Relaxed structures from a DFT study of interstitial H near the interface of amorphous HfO2 on amorphous In2O3

They can include metastable forms and reference structures, such as a clean host or a free molecule. Learned potentials proposed many of the starting structures, and made any amorphous part.

A periodic cell (HHf40In52O158, charge +1), relaxed in HSE06:
251
Lattice="11 0 0 0 11 0 0 0 26.2338" pbc="T T T"
O 10.885 4.408 0.044
Hf 7.525 8.307 0.048
O 10.948 9.426 0.108
Hf 5.351 5.615 0.263
O 9.431 7.12 0.278
O 5.785 9.576 0.316
In 9.785 0.149 0.594
O 1.041 0.819 0.555
O 3.68 6.58 0.594
O 7.709 0.834 0.72
In 1.676 5.686 0.85
O 2.617 3.681 0.942
O 2.76 9.703 1.152
In 5.7 0.452 1.398
In 0.683 2.815 1.369
In 4.291 8.369 1.528
O 3.744 1.336 1.587
O 6.317 7.325 1.578
O 8.583 9.32 1.574
O 9.854 1.884 1.877
In 7.94 2.882 2.048
In 10.643 8.374 1.98
O 5.435 4.766 2.066
O 1.349 7.21 2.313
In 2.099 0.158 2.477
O 6.07 2.143 2.591
In 4.141 3.18 2.64
O 0.72 4.604 2.566
O 8.298 4.846 2.778
O 0.199 10.166 3.159
O 5.657 10.287 3.217
O 1.303 1.93 3.286
In 6.594 5.98 3.345
In 7.472 9.232 3.3
O 4.135 7.752 3.526
In 10.139 5.399 3.67
O 9.787 7.491 3.692
In 10.214 1.413 3.91
In 2.377 6.631 4.006
O 8.191 2.074 4.074
O 3.32 4.653 4.121
In 6.309 1.051 4.528
In 1.46 3.65 4.525
O 7.06 7.644 4.482
O 2.671 10.603 4.535
O 4.27 2.201 4.564
O 10.334 3.416 4.696
O 7.954 10.494 4.864
In 4.313 9.228 4.993
O 0.872 5.621 5.194
In 0.83 9.688 5.16
O 6.374 5.093 5.317
In 8.307 3.578 5.584
In 8.895 7.574 5.615
O 2.25 8.1 5.561
O 10.675 0.52 5.703
In 4.738 3.873 5.74
O 9.111 5.522 5.706
O 5.089 10.972 6.049
In 3.167 1.044 6.062
O 6.644 2.487 6.185
O 1.751 2.675 6.373
O 10.345 8.912 6.468
In 8.977 10.566 6.634
O 4.729 8.181 6.822
In 10.759 5.041 6.957
O 4.222 5.406 7.147
In 6.089 6.421 7.072
O 7.63 7.904 7.239
In 2.861 7.035 7.29
O 4.177 2.508 7.384
O 9.667 3.155 7.404
In 0.312 1.625 7.503
O 1.872 10.988 7.538
In 5.923 1.399 7.769
O 1.627 5.205 7.99
O 7.41 10.85 7.999
O 10.14 6.498 8.32
In 5.886 9.339 8.261
O 10.125 0.104 8.384
In 2.9 3.683 8.49
O 7.347 5.091 8.56
In 0.313 9.29 8.624
O 1.722 7.804 8.779
O 4.643 0.018 8.907
In 8.306 7.082 9.104
O 5.973 7.438 9.148
O 1.511 2.215 9.327
In 8.713 3.462 9.317
In 2.627 0.376 9.548
O 6.575 2.346 9.549
In 0.717 6.045 9.717
O 9.542 8.848 9.714
O 10.489 4.328 9.905
In 8.622 10.788 9.973
O 4.037 4.274 10.078
In 6.044 4.463 10.104
O 6.605 9.88 10.411
O 1.342 10.035 10.455
O 9.322 1.77 10.607
In 5.599 0.739 10.766
In 0.363 2.904 11.088
O 7.951 7.23 11.191
In 5.722 7.878 11.195
O 3.64 1.074 11.28
O 7.835 4.179 11.261
O 3.607 7.392 11.276
O 0.473 7.152 11.447
O 1.664 4.747 11.495
O 5.763 5.793 11.745
In 9.692 8.235 11.827
In 2.021 8.588 11.798
In 3.667 5.365 11.933
O 8.973 10.229 12.066
O 6.78 0.999 12.388
In 8.253 2.501 12.395
O 0.997 1.605 12.706
In 7.729 5.755 12.719
O 10.233 3.669 12.838
In 3.106 2.108 12.994
In 0.253 5.495 12.965
O 4.398 3.659 13.098
O 5.828 8.713 13.131
In 10.518 10.999 13.25
O 0.178 9.053 13.293
O 9.523 6.751 13.396
In 7.24 10.2 13.368
O 3.087 9.064 13.522
O 9.285 1.537 13.979
O 7.17 3.379 14.103
O 1.549 3.985 14.242
O 4.015 6.058 14.159
O 3.676 0.966 14.602
Hf 0.134 2.648 14.587
O 6.803 5.921 14.554
O 0.815 6.468 14.73
Hf 4.49 8.082 14.692
O 8.727 9.239 14.744
Hf 5.403 4.293 14.775
In 2.247 10.402 14.834
O 0.523 0.536 15.085
Hf 10.468 8.021 15.13
O 6.926 0.344 15.175
Hf 2.445 5.493 15.515
Hf 7.962 2.206 15.606
O 9.68 3.622 15.63
O 6.148 8.354 15.782
O 1.205 8.831 15.753
O 3.609 3.842 15.912
O 3.874 9.737 16.07
Hf 4.946 0.594 16.21
O 5.927 2.594 16.249
O 9.271 6.526 16.274
O 3.341 7.191 16.3
Hf 7.176 6.817 16.402
Hf 8.124 10.077 16.54
O 9.169 0.836 16.591
O 0.913 2.423 16.587
O 5.727 5.344 16.667
O 10.078 9.388 16.955
Hf 9.415 4.729 17.281
Hf 0.123 0.733 17.391
O 1.774 5.046 17.368
Hf 2.298 8.507 17.409
O 8.053 3.233 17.458
O 6.268 10.671 17.486
O 3.695 1.146 17.632
Hf 2.596 3.104 17.633
O 7.817 8.348 17.755
O 1.571 10.394 17.886
Hf 6.257 3.989 17.978
O 7.662 5.611 18.235
O 0.688 7.473 18.161
O 4.429 3.42 18.543
O 10.636 4.422 18.77
Hf 9.954 8.588 18.844
O 8.497 10.336 18.849
O 1.539 1.645 18.935
O 10.13 1.49 19.046
Hf 6.59 9.633 19.146
O 3.205 8.998 19.241
Hf 2.956 0.114 19.385
Hf 1.235 5.795 19.367
O 5.847 7.807 19.468
O 2.163 3.865 19.621
O 3.165 6.26 19.595
O 9.078 7.152 19.927
O 5.003 10.697 19.911
Hf 0.28 2.884 20.113
O 6.163 4.449 20.076
Hf 7.168 6.375 20.226
O 10.541 9.843 20.278
Hf 8.986 0.548 20.447
Hf 4.142 3.599 20.514
O 7.255 1.742 20.609
Hf 4.037 7.619 20.586
O 0.545 7.382 20.688
O 3.703 1.639 20.809
O 7.209 10.194 21.094
O 0.309 4.878 21.162
O 1.983 10.667 21.226
O 9.637 2.44 21.341
O 8.419 5.135 21.358
Hf 5.675 0.716 21.546
O 5.513 6.614 21.632
Hf 7.492 3.431 21.839
Hf 0.891 9.033 21.787
O 1.166 2.405 21.936
O 3.288 4.678 21.943
Hf 9.928 6.5 21.87
O 7.788 7.64 22.007
O 5.437 2.802 22.13
O 2.815 7.963 22.158
O 9.371 0.065 22.385
O 10.057 8.479 22.671
O 4.312 10.835 22.741
Hf 2.53 1.02 22.795
Hf 1.379 4.419 22.948
Hf 8.117 9.528 22.939
Hf 10.284 1.746 23.297
O 6.526 4.685 23.276
O 0.588 6.38 23.251
Hf 6.638 6.687 23.423
O 6.798 0.206 23.534
O 8.262 2.663 23.477
Hf 4.479 4.365 23.615
O 0.874 0.508 23.793
O 3.078 2.769 23.78
O 9.084 6.312 23.903
O 1.18 8.929 23.927
O 10.979 3.513 24.01
O 6.414 8.678 24.109
O 4.727 6.372 24.232
Hf 2.66 7.254 24.16
O 2.595 5.192 24.378
Hf 5.062 10.306 24.582
Hf 10.497 7.823 24.733
O 3.188 0.423 24.879
O 8.786 9.12 24.866
O 9.404 1.09 25.027
O 3.545 8.911 24.97
Hf 7.478 1.761 25.114
H 0.034 4.024 25.341
O 5.504 1.153 25.548
O 7.02 6.398 25.548
O 4.931 3.898 25.554
Hf 1.8 10.125 25.571
In 8.931 5.189 25.715
O 1.225 7.159 25.678
In 3.542 2.259 25.859
O 7.827 3.521 26.211

A periodic cell (HHf40In52O158, charge +1), relaxed in HSE06:
251
Lattice="11 0 0 0 11 0 0 0 26.2338" pbc="T T T"
O 0.015 4.36 0.051
O 10.898 9.449 0.067
Hf 5.452 5.562 0.329
Hf 7.734 8.118 0.267
O 5.787 9.478 0.282
O 9.515 7.171 0.355
In 9.807 0.185 0.601
O 1.047 0.804 0.573
O 3.772 6.516 0.634
O 7.725 0.77 0.665
In 1.732 5.687 0.863
O 2.686 3.653 0.979
O 2.748 9.655 1.149
In 5.736 0.365 1.389
In 0.741 2.797 1.418
In 4.328 8.347 1.503
O 3.775 1.278 1.601
O 6.426 7.232 1.67
O 8.651 9.364 1.702
O 9.868 1.908 1.876
In 10.692 8.377 2
In 7.956 2.911 2.05
O 5.542 4.697 2.114
O 1.394 7.203 2.322
In 2.136 0.128 2.49
O 6.113 2.077 2.558
In 4.191 3.135 2.647
O 0.769 4.601 2.588
O 8.305 4.764 3.004
O 0.254 10.153 3.179
O 5.696 10.252 3.237
O 1.339 1.908 3.309
In 6.622 5.968 3.432
In 7.524 9.225 3.397
O 4.18 7.74 3.512
In 10.195 5.406 3.699
O 9.825 7.489 3.729
In 10.243 1.409 3.919
In 2.422 6.619 4.016
O 8.223 2.038 4.062
O 3.367 4.641 4.13
In 6.341 1.045 4.531
In 1.502 3.643 4.543
O 2.72 10.591 4.544
O 4.319 2.19 4.57
O 7.095 7.638 4.567
O 10.379 3.402 4.713
O 7.965 10.506 4.932
In 4.36 9.216 4.99
O 0.915 5.612 5.215
In 0.876 9.687 5.186
O 6.39 5.098 5.378
In 8.328 3.593 5.521
O 2.289 8.089 5.564
O 10.712 0.512 5.71
O 9.155 5.515 5.745
In 8.948 7.558 5.675
In 4.76 3.868 5.759
In 3.208 1.031 6.073
O 5.128 10.967 6.06
O 6.683 2.492 6.175
O 1.797 2.67 6.386
O 10.39 8.914 6.499
In 9.018 10.571 6.668
O 4.756 8.179 6.826
In 10.785 5.014 6.986
In 6.108 6.426 7.106
O 4.235 5.4 7.172
In 2.883 7.03 7.301
O 7.66 7.916 7.283
O 4.214 2.505 7.392
O 9.694 3.136 7.408
In 0.341 1.625 7.505
O 1.904 10.983 7.53
In 5.965 1.399 7.76
O 1.647 5.198 8.008
O 7.443 10.856 8.031
O 10.17 6.511 8.326
In 5.915 9.338 8.269
O 10.164 0.103 8.405
In 2.927 3.679 8.493
O 7.366 5.101 8.576
In 0.327 9.27 8.638
O 1.751 7.8 8.796
O 4.668 0.021 8.9
In 8.333 7.073 9.128
O 5.968 7.433 9.16
O 1.532 2.213 9.331
In 8.72 3.453 9.306
In 2.646 0.369 9.539
O 6.602 2.354 9.544
In 0.738 6.042 9.731
O 9.557 8.849 9.733
O 10.495 4.329 9.894
In 8.64 10.791 9.981
O 4.054 4.26 10.094
In 6.058 4.471 10.113
O 6.613 9.874 10.424
O 1.356 10.037 10.454
O 9.336 1.773 10.615
In 5.615 0.739 10.751
In 0.365 2.908 11.081
O 7.955 7.234 11.205
In 5.726 7.879 11.202
O 3.655 1.062 11.272
O 7.848 4.191 11.262
O 3.611 7.391 11.286
O 1.665 4.753 11.493
O 0.475 7.156 11.457
O 5.767 5.794 11.759
In 9.693 8.243 11.84
In 2.025 8.591 11.795
In 3.67 5.367 11.933
O 8.969 10.239 12.071
O 6.777 1.015 12.385
In 8.253 2.511 12.388
O 1.001 1.618 12.707
In 7.733 5.755 12.732
O 10.233 3.681 12.833
In 3.114 2.102 12.97
In 0.255 5.505 12.971
O 4.383 3.667 13.105
O 5.821 8.723 13.135
In 10.509 0.013 13.253
O 0.172 9.069 13.295
O 9.523 6.759 13.408
In 7.23 10.212 13.361
O 3.082 9.079 13.519
O 9.278 1.553 13.976
O 7.161 3.4 14.096
O 1.528 4.018 14.249
O 4.011 6.068 14.164
O 3.668 0.979 14.594
Hf 0.126 2.667 14.582
O 6.798 5.936 14.564
O 0.811 6.495 14.735
Hf 4.481 8.096 14.69
O 8.716 9.253 14.739
Hf 5.391 4.311 14.774
In 2.236 10.42 14.819
O 0.514 0.557 15.086
Hf 10.457 8.035 15.132
O 6.911 0.361 15.166
Hf 2.435 5.511 15.515
Hf 7.948 2.222 15.596
O 9.665 3.637 15.624
O 1.191 8.861 15.745
O 6.132 8.372 15.786
O 3.593 3.856 15.915
O 3.855 9.757 16.067
Hf 4.929 0.612 16.204
O 5.91 2.611 16.242
O 9.255 6.541 16.278
O 3.329 7.21 16.297
Hf 7.158 6.833 16.409
Hf 8.111 10.094 16.531
O 9.155 0.855 16.581
O 0.898 2.442 16.587
O 5.706 5.357 16.668
O 10.068 9.412 16.951
Hf 9.395 4.742 17.274
Hf 0.103 0.752 17.382
O 1.761 5.065 17.368
Hf 2.285 8.533 17.394
O 8.035 3.244 17.451
O 6.25 10.692 17.476
O 3.674 1.165 17.628
Hf 2.579 3.121 17.63
O 7.812 8.37 17.741
O 1.542 10.414 17.893
Hf 6.24 3.998 17.973
O 0.673 7.493 18.144
O 7.64 5.619 18.233
O 4.412 3.438 18.547
O 10.62 4.433 18.76
Hf 9.944 8.609 18.841
O 8.478 10.362 18.828
O 1.516 1.667 18.938
O 10.105 1.516 19.038
Hf 6.572 9.647 19.128
O 3.201 9.033 19.208
Hf 1.218 5.818 19.348
Hf 2.936 0.136 19.379
O 5.837 7.821 19.428
O 2.146 3.883 19.622
O 3.137 6.293 19.589
O 9.041 7.184 19.91
O 4.987 10.712 19.915
Hf 0.255 2.905 20.103
O 6.154 4.438 20.085
Hf 7.138 6.379 20.231
O 10.498 9.875 20.289
Hf 8.967 0.554 20.433
Hf 4.122 3.619 20.515
O 7.237 1.762 20.627
Hf 4.016 7.664 20.559
O 0.492 7.421 20.66
O 3.682 1.664 20.807
O 0.296 4.901 21.141
O 7.203 10.199 21.07
O 1.957 10.687 21.219
O 9.617 2.433 21.348
O 8.44 5.105 21.296
Hf 5.661 0.731 21.547
O 5.472 6.629 21.557
Hf 7.458 3.464 21.831
Hf 9.899 6.527 21.831
Hf 0.86 9.056 21.797
O 3.247 4.686 21.95
O 1.132 2.432 21.957
O 7.805 7.553 22.019
O 5.411 2.819 22.146
O 2.769 8.009 22.113
O 9.332 0.08 22.388
O 10.017 8.481 22.686
O 4.292 10.89 22.745
Hf 2.527 1.032 22.795
Hf 1.361 4.435 22.914
Hf 8.064 9.509 22.901
O 6.484 4.76 23.22
O 0.633 6.408 23.205
Hf 10.293 1.703 23.252
Hf 6.484 6.783 23.417
O 6.822 0.296 23.518
O 8.275 2.848 23.57
Hf 4.446 4.367 23.628
O 6.169 8.813 23.657
O 0.855 0.508 23.761
O 3.055 2.766 23.801
O 10.82 3.6 23.936
O 9.184 6.232 23.903
O 1.133 8.925 23.928
O 4.588 6.399 24.096
Hf 2.596 7.237 24.102
O 2.525 5.159 24.408
Hf 5.013 10.252 24.572
Hf 10.464 7.776 24.766
O 8.579 8.953 24.829
O 3.144 0.41 24.878
O 9.415 1.092 24.994
In 9.129 4.521 25.009
O 3.498 8.89 24.951
Hf 7.447 1.664 25.088
H 0.369 4.041 25.431
O 4.956 3.905 25.545
O 6.894 6.524 25.47
O 5.482 1.109 25.566
Hf 1.786 10.089 25.583
O 1.228 7.159 25.689
In 3.574 2.225 25.876
O 7.827 3.474 26.193

A periodic cell (HHf40In52O158, charge -1), relaxed in HSE06:
251
Lattice="11 0 0 0 11 0 0 0 26.2338" pbc="T T T"
Hf 5.332 5.519 0.2
O 5.837 9.539 0.23
O 9.47 7.16 0.321
Hf 7.708 8.18 0.256
In 9.785 0.177 0.624
O 10.909 4.597 0.585
O 3.775 6.615 0.566
O 0.97 0.583 0.667
O 7.696 0.882 0.741
In 1.702 5.769 0.888
In 0.835 2.786 1.149
O 2.873 9.747 1.135
O 2.793 3.909 1.186
In 5.663 0.446 1.346
In 4.372 8.38 1.502
O 3.734 1.389 1.552
O 8.677 9.42 1.696
O 9.928 1.981 1.813
O 6.496 7.507 1.829
In 7.969 2.868 1.981
O 5.556 4.788 2.022
In 10.664 8.42 1.968
O 1.475 7.464 2.186
In 2.138 0.178 2.476
O 6.093 2.139 2.586
In 4.197 3.195 2.671
O 8.235 4.731 2.991
O 1.061 5.024 3.003
O 1.368 2.056 3.173
O 0.189 10.251 3.153
O 5.6 10.286 3.183
In 7.374 9.171 3.306
In 6.539 5.972 3.418
In 10.112 5.361 3.546
O 4.173 7.623 3.48
O 9.934 7.46 3.724
In 10.332 1.478 3.838
In 2.311 6.589 3.891
O 8.277 2.025 4.042
O 3.522 4.559 4.225
In 6.354 1.012 4.498
O 7.125 7.588 4.543
O 2.658 10.632 4.52
O 4.39 2.037 4.636
In 1.585 3.675 4.6
O 10.446 3.471 4.685
In 4.18 9.108 4.94
O 7.824 10.443 4.918
In 0.779 9.69 5.101
O 6.428 5.017 5.398
O 2.197 8.145 5.404
In 8.321 3.596 5.47
In 8.936 7.536 5.631
O 10.663 0.55 5.677
O 9.248 5.505 5.655
O 1.34 5.628 5.658
In 4.797 3.758 5.8
In 3.212 0.942 6.117
O 6.736 2.38 6.201
O 5.048 10.695 6.192
O 1.815 2.576 6.372
O 10.313 8.942 6.457
In 8.958 10.605 6.615
O 4.61 7.928 6.69
In 10.783 4.985 6.997
In 6.035 6.352 7.123
In 2.642 6.754 7.058
O 7.587 7.857 7.197
O 4.204 5.223 7.262
O 9.679 3.152 7.426
In 0.331 1.613 7.506
O 4.219 2.383 7.451
O 1.872 10.936 7.59
In 6.005 1.382 7.846
In 5.718 9.348 7.902
O 7.395 10.771 8.057
O 1.57 5.025 8.19
O 10.069 6.444 8.321
O 10.11 0.122 8.367
In 2.986 3.636 8.552
O 7.287 5.151 8.611
O 1.65 7.714 8.592
In 0.359 9.309 8.574
O 4.705 10.979 9.001
In 8.269 7.176 9.085
O 5.957 7.673 9.126
In 8.717 3.51 9.333
O 1.518 2.179 9.354
In 2.665 0.362 9.583
O 6.624 2.376 9.582
In 0.669 6.077 9.72
O 9.575 8.869 9.698
O 10.435 4.377 10.037
In 8.627 10.802 9.981
O 4.062 4.183 10.191
In 6.046 4.474 10.168
O 1.382 9.984 10.424
O 9.324 1.807 10.614
In 5.603 0.808 10.843
O 6.694 10.008 10.812
In 0.371 2.896 11.092
O 7.939 7.301 11.178
In 5.685 7.994 11.168
O 3.628 1.111 11.322
O 7.824 4.242 11.308
O 3.581 7.421 11.267
O 0.47 7.159 11.454
O 1.676 4.735 11.555
O 5.743 5.889 11.718
In 9.698 8.267 11.814
In 2.007 8.598 11.842
In 3.664 5.406 11.959
O 9.046 10.281 12.059
In 8.292 2.571 12.423
O 6.75 1.171 12.482
O 0.983 1.6 12.726
In 7.68 5.856 12.717
O 10.24 3.67 12.876
In 3.073 2.182 13.025
In 0.231 5.5 12.952
O 4.427 3.687 13.118
O 5.822 8.694 13.172
In 7.205 10.25 13.214
O 0.205 9.053 13.293
In 10.508 10.995 13.314
O 9.51 6.776 13.384
O 3.101 9.077 13.54
O 9.285 1.555 14.004
O 7.197 3.44 14.163
O 3.987 6.079 14.159
O 1.578 3.95 14.252
O 3.654 0.988 14.602
Hf 0.13 2.652 14.603
O 6.749 5.974 14.556
O 0.79 6.446 14.73
Hf 4.507 8.093 14.707
O 8.739 9.269 14.677
Hf 5.408 4.303 14.794
In 2.249 10.407 14.85
O 6.91 0.337 15.14
O 0.523 0.537 15.117
Hf 10.45 8.026 15.124
Hf 2.433 5.498 15.519
Hf 7.947 2.192 15.609
O 9.683 3.618 15.654
O 1.204 8.82 15.745
O 6.16 8.378 15.815
O 3.603 3.855 15.924
O 3.876 9.743 16.07
Hf 4.936 0.607 16.197
O 5.91 2.587 16.253
O 9.241 6.517 16.26
O 3.334 7.188 16.318
Hf 7.16 6.815 16.425
Hf 8.093 10.057 16.48
O 9.154 0.812 16.582
O 0.898 2.428 16.601
O 5.717 5.34 16.681
O 10.043 9.339 16.904
Hf 9.395 4.728 17.289
Hf 0.104 0.744 17.399
O 1.746 5.046 17.363
Hf 2.27 8.492 17.419
O 8.04 3.221 17.465
O 6.261 10.69 17.463
O 3.665 1.149 17.618
Hf 2.577 3.11 17.633
O 7.81 8.35 17.743
O 1.533 10.388 17.882
Hf 6.25 3.983 17.993
O 7.652 5.604 18.237
O 0.657 7.47 18.161
O 4.412 3.423 18.537
O 10.614 4.425 18.776
Hf 9.907 8.593 18.825
O 8.486 10.339 18.813
O 1.509 1.647 18.94
O 10.101 1.507 19.037
Hf 6.572 9.638 19.114
O 3.192 9.016 19.221
Hf 2.934 0.119 19.382
Hf 1.21 5.8 19.382
O 5.838 7.81 19.429
O 2.139 3.865 19.612
O 3.132 6.295 19.552
O 9.04 7.175 19.913
O 4.985 10.7 19.896
Hf 0.247 2.892 20.123
O 6.14 4.451 20.069
Hf 7.139 6.374 20.258
O 10.497 9.845 20.268
Hf 8.956 0.545 20.429
Hf 4.103 3.599 20.504
O 7.223 1.739 20.576
Hf 4.026 7.631 20.569
O 0.5 7.373 20.688
O 3.663 1.645 20.779
O 7.199 10.183 21.046
O 0.303 4.865 21.162
O 1.935 10.673 21.206
O 9.589 2.436 21.324
O 8.448 5.092 21.286
Hf 5.646 0.721 21.541
O 5.489 6.63 21.587
Hf 7.476 3.433 21.808
Hf 0.855 9.033 21.784
O 3.236 4.718 21.902
Hf 9.896 6.495 21.873
O 1.075 2.416 21.981
O 7.819 7.534 22.023
O 5.413 2.815 22.088
O 2.776 7.975 22.108
O 9.321 0.076 22.373
O 10.016 8.477 22.678
O 4.264 10.868 22.71
Hf 2.486 1.001 22.807
Hf 8.035 9.519 22.896
Hf 1.327 4.39 22.989
O 6.499 4.734 23.196
O 0.588 6.369 23.233
Hf 10.231 1.734 23.286
O 6.774 0.257 23.486
O 8.207 2.676 23.47
Hf 4.459 4.356 23.538
Hf 6.566 6.743 23.468
O 3.094 2.761 23.635
O 6.163 8.773 23.648
O 0.809 0.529 23.795
O 9.121 6.245 23.948
O 1.159 8.931 23.885
O 10.74 3.629 23.993
O 4.648 6.351 24.14
Hf 2.626 7.236 24.109
O 2.562 5.151 24.382
Hf 5.018 10.27 24.548
Hf 10.46 7.826 24.741
O 3.123 0.401 24.847
O 8.561 8.984 24.811
O 3.519 8.878 24.938
O 9.356 1.053 25.012
Hf 7.43 1.735 25.093
In 9.451 4.718 25.365
O 5.469 1.133 25.525
O 4.916 3.838 25.467
H 1.564 2.611 25.642
O 6.836 6.562 25.566
O 1.233 7.184 25.638
Hf 1.791 10.074 25.596
In 3.411 2.318 25.835
O 7.902 3.525 26.128
O 10.859 9.401 26.216

A periodic cell (HHf40In52O158, net moment 1 μB), relaxed in HSE06:
251
Lattice="11 0 0 0 11 0 0 0 26.2338" pbc="T T T"
O 10.96 9.634 0.092
O 1.249 1.25 0.23
Hf 7.713 8.149 0.202
O 5.837 9.494 0.244
Hf 5.566 5.514 0.336
O 9.562 7.246 0.269
O 0.031 4.651 0.375
In 1.855 5.753 0.537
O 3.912 6.525 0.533
In 9.642 0.161 0.633
O 7.662 0.906 0.733
O 2.741 3.736 1.029
O 2.816 9.716 1.146
In 5.692 0.38 1.386
In 0.745 3.044 1.489
In 4.381 8.329 1.482
O 3.752 1.29 1.628
O 6.508 7.214 1.634
O 8.646 9.379 1.666
O 9.937 1.901 1.838
In 10.753 8.338 1.919
In 7.947 2.872 2.037
O 5.584 4.659 2.116
O 1.504 7.205 2.08
In 2.228 0.127 2.591
O 6.094 2.058 2.616
In 4.198 3.119 2.696
O 0.978 4.729 2.93
O 8.32 4.772 2.883
O 0.29 10.173 3.049
O 1.356 1.929 3.242
O 5.616 10.184 3.172
In 7.467 9.219 3.349
In 6.6 5.912 3.446
O 4.216 7.559 3.422
In 10.15 5.351 3.649
In 2.357 6.441 3.806
O 10.062 7.469 3.751
In 10.279 1.427 3.907
O 8.25 2.05 4.057
O 3.474 4.511 4.178
O 7.208 7.575 4.461
In 6.328 0.98 4.556
O 4.354 2.009 4.649
O 2.679 10.548 4.577
In 1.567 3.591 4.68
O 10.429 3.393 4.758
In 4.207 9.025 4.924
O 7.884 10.489 4.918
In 0.77 9.571 5.058
O 2.215 8.029 5.304
O 6.434 4.991 5.404
In 8.331 3.537 5.584
O 1.265 5.57 5.575
O 10.694 0.456 5.674
O 9.233 5.473 5.655
In 8.96 7.507 5.662
In 4.801 3.725 5.81
In 3.229 0.871 6.181
O 6.706 2.357 6.226
O 5.084 10.662 6.163
O 1.832 2.519 6.425
O 10.336 8.896 6.472
O 4.606 7.901 6.687
In 8.975 10.549 6.662
In 10.762 4.951 7.027
In 2.612 6.721 7.013
O 4.175 5.197 7.223
In 6.015 6.322 7.162
O 7.57 7.847 7.177
O 9.646 3.12 7.442
In 0.336 1.572 7.535
O 4.228 2.357 7.469
O 1.883 10.902 7.637
In 6.015 1.373 7.899
In 5.712 9.331 7.904
O 7.4 10.752 8.084
O 1.567 5.016 8.154
O 10.058 6.443 8.308
O 10.117 0.104 8.39
In 2.977 3.615 8.556
O 7.277 5.138 8.616
O 1.659 7.69 8.571
In 0.382 9.297 8.597
O 4.707 10.961 9.015
In 8.26 7.175 9.087
O 5.963 7.658 9.133
O 1.516 2.17 9.373
In 8.708 3.499 9.36
In 2.667 0.352 9.619
O 6.624 2.372 9.628
In 0.676 6.078 9.708
O 9.571 8.86 9.698
O 10.446 4.374 10.009
In 8.625 10.798 9.998
O 4.056 4.204 10.182
In 6.044 4.472 10.191
O 1.372 9.978 10.452
O 9.331 1.805 10.639
In 5.596 0.799 10.872
O 6.683 9.997 10.859
In 0.367 2.901 11.092
O 7.935 7.302 11.187
In 5.684 7.993 11.18
O 3.625 1.114 11.348
O 7.832 4.252 11.323
O 3.582 7.428 11.284
O 0.468 7.157 11.452
O 1.673 4.735 11.555
O 5.741 5.889 11.74
In 9.697 8.271 11.806
In 2.003 8.595 11.859
In 3.658 5.413 11.95
O 9.043 10.284 12.068
In 8.282 2.575 12.431
O 6.742 1.176 12.509
O 0.979 1.613 12.738
In 7.682 5.865 12.729
O 10.238 3.685 12.88
In 0.232 5.512 12.949
In 3.066 2.208 13.028
O 4.42 3.709 13.128
O 5.815 8.686 13.199
In 7.197 10.246 13.211
In 10.515 0.025 13.289
O 0.188 9.068 13.296
O 9.511 6.792 13.397
O 3.094 9.092 13.555
O 9.277 1.571 14.014
O 7.185 3.471 14.172
O 3.987 6.094 14.18
O 1.578 3.969 14.259
O 3.644 1.019 14.614
Hf 0.123 2.674 14.601
O 6.749 6.004 14.572
O 0.787 6.466 14.732
Hf 4.5 8.108 14.713
O 8.701 9.261 14.689
Hf 5.397 4.336 14.796
In 2.237 10.443 14.832
O 0.506 0.564 15.123
Hf 10.435 8.04 15.102
O 6.892 0.361 15.151
Hf 2.425 5.521 15.52
Hf 7.935 2.217 15.608
O 9.677 3.64 15.659
O 1.182 8.854 15.726
O 3.595 3.878 15.945
O 6.135 8.402 15.856
O 3.846 9.772 16.085
Hf 4.926 0.633 16.193
O 5.897 2.61 16.269
O 9.239 6.538 16.28
O 3.318 7.208 16.331
Hf 7.15 6.839 16.427
Hf 8.079 10.085 16.47
O 9.134 0.84 16.59
O 0.89 2.458 16.61
O 5.708 5.364 16.694
O 10.042 9.394 16.894
Hf 9.394 4.746 17.29
Hf 0.083 0.774 17.386
O 1.734 5.07 17.375
Hf 2.256 8.547 17.378
O 8.03 3.248 17.468
O 6.245 10.715 17.471
O 3.664 1.183 17.634
Hf 2.57 3.141 17.64
O 7.835 8.381 17.755
O 1.521 10.44 17.876
Hf 6.231 3.993 17.99
O 0.655 7.504 18.149
O 7.64 5.622 18.242
O 4.394 3.457 18.569
O 10.605 4.46 18.802
Hf 9.889 8.617 18.78
O 8.472 10.383 18.821
O 10.093 1.545 19.046
O 1.502 1.689 18.955
Hf 6.569 9.678 19.11
O 3.155 9.053 19.205
Hf 2.918 0.171 19.362
Hf 1.206 5.828 19.362
O 5.842 7.841 19.373
O 2.124 3.901 19.645
O 3.148 6.266 19.581
O 9.057 7.184 19.906
O 4.963 10.721 19.902
Hf 0.242 2.927 20.133
O 6.141 4.458 20.087
Hf 7.151 6.397 20.205
O 10.498 9.87 20.227
Hf 8.941 0.589 20.421
Hf 4.08 3.671 20.531
Hf 4.032 7.676 20.487
O 7.203 1.784 20.595
O 0.511 7.379 20.669
O 3.668 1.701 20.788
O 7.184 10.23 21.061
O 0.282 4.894 21.21
O 1.911 10.758 21.225
O 9.576 2.476 21.332
O 8.421 5.133 21.304
Hf 5.618 0.766 21.522
O 5.485 6.653 21.5
Hf 0.843 9.082 21.694
Hf 7.429 3.486 21.811
Hf 9.905 6.519 21.837
O 1.085 2.458 22.002
O 3.189 4.695 22.015
O 7.809 7.576 22.011
O 2.794 8.056 22.024
O 5.366 2.843 22.15
O 9.341 0.1 22.363
O 10.02 8.505 22.632
O 4.266 10.917 22.719
Hf 2.466 1.038 22.829
Hf 8.05 9.541 22.88
Hf 1.314 4.423 23.027
O 6.455 4.762 23.208
O 0.671 6.457 23.231
Hf 10.189 1.786 23.271
Hf 6.468 6.785 23.366
O 6.779 0.303 23.526
O 8.192 2.744 23.485
Hf 4.444 4.358 23.645
O 6.198 8.814 23.661
O 2.991 2.788 23.847
O 1.163 9.059 23.774
O 0.802 0.678 23.894
O 9.259 6.279 23.925
O 10.741 3.637 24.008
O 4.557 6.403 23.957
Hf 2.636 7.282 23.956
O 2.486 5.224 24.527
Hf 5.052 10.309 24.529
Hf 10.481 7.877 24.67
O 3.151 0.345 24.85
O 8.637 9.051 24.809
O 3.566 8.861 24.875
O 9.328 1.119 25.029
Hf 7.401 1.792 25.092
In 9.427 4.731 25.327
O 6.906 6.559 25.413
O 4.969 3.893 25.54
O 5.448 1.148 25.572
H 0.894 1.319 25.552
O 1.335 7.497 25.603
Hf 1.878 9.933 25.552
In 3.45 2.213 25.913
O 7.879 3.587 26.167
